Relaxed structures from a DFT study of the recoil ejection of Cl from the surface of initially bare Ru(0001), then modified (added Cl: 4.0 per nm²)

They can include metastable forms, forms that only their symmetry keeps from distorting, and reference structures, such as a clean host or a free molecule. Many lattices were held, and may come from another functional. Learned potentials proposed many of the starting structures, and made any amorphous part.

A slab (3 Cl and 60 Ru atoms), relaxed in r2SCAN with the first 24 atoms held:
63
Lattice="9.3427 0 0 -4.6713 8.091 0 0 0 24.4" pbc="T T F"
Ru 3.114 0 2
Ru 7.786 0 2
Ru 0.779 1.349 2
Ru 5.45 1.349 2
Ru -1.557 2.697 2
Ru 3.114 2.697 2
Ru 0.779 4.045 2
Ru 5.45 4.045 2
Ru -1.557 5.394 2
Ru 3.114 5.394 2
Ru -3.893 6.742 2
Ru 0.779 6.742 2
Ru 1.557 0 4.126
Ru 6.229 0 4.126
Ru -0.779 1.349 4.126
Ru 3.893 1.349 4.126
Ru 1.557 2.697 4.126
Ru 6.229 2.697 4.126
Ru -0.779 4.045 4.126
Ru 3.893 4.045 4.126
Ru -3.114 5.394 4.126
Ru 1.557 5.394 4.126
Ru -0.779 6.742 4.126
Ru 3.893 6.742 4.126
Ru 3.111 2.692 6.246
Ru 0.774 1.347 6.265
Ru 5.441 1.34 6.264
Ru -1.553 2.693 6.274
Ru 0.775 4.034 6.264
Ru 5.45 4.049 6.263
Ru -1.559 5.389 6.255
Ru 3.117 5.396 6.263
Ru 0.773 6.744 6.274
Ru 5.445 6.734 6.256
Ru -1.556 8.087 6.265
Ru 3.111 8.087 6.255
Ru 6.232 0.001 8.422
Ru -0.773 1.345 8.416
Ru 3.888 1.351 8.427
Ru 1.561 2.694 8.427
Ru 6.217 2.7 8.408
Ru -0.78 4.05 8.422
Ru 3.887 4.035 8.412
Ru 1.565 5.386 8.408
Ru 6.222 5.391 8.429
Ru -0.784 6.746 8.416
Ru 3.894 6.735 8.429
Ru -3.117 8.086 8.383
Ru 7.764 0.005 10.463
Ru 0.791 1.323 10.468
Ru 5.446 1.378 10.478
Ru 3.141 2.744 10.454
Ru 7.759 2.668 10.459
Ru 5.404 4.043 10.455
Ru 0.806 4.057 10.478
Ru -1.542 5.378 10.463
Ru 3.135 5.353 10.455
Ru 0.766 6.705 10.458
Ru 5.446 6.736 10.483
Ru -1.585 8.089 10.468
Cl 1.563 0.01 12.43
Cl 7.006 1.345 12.425
Cl -0.002 5.391 12.425
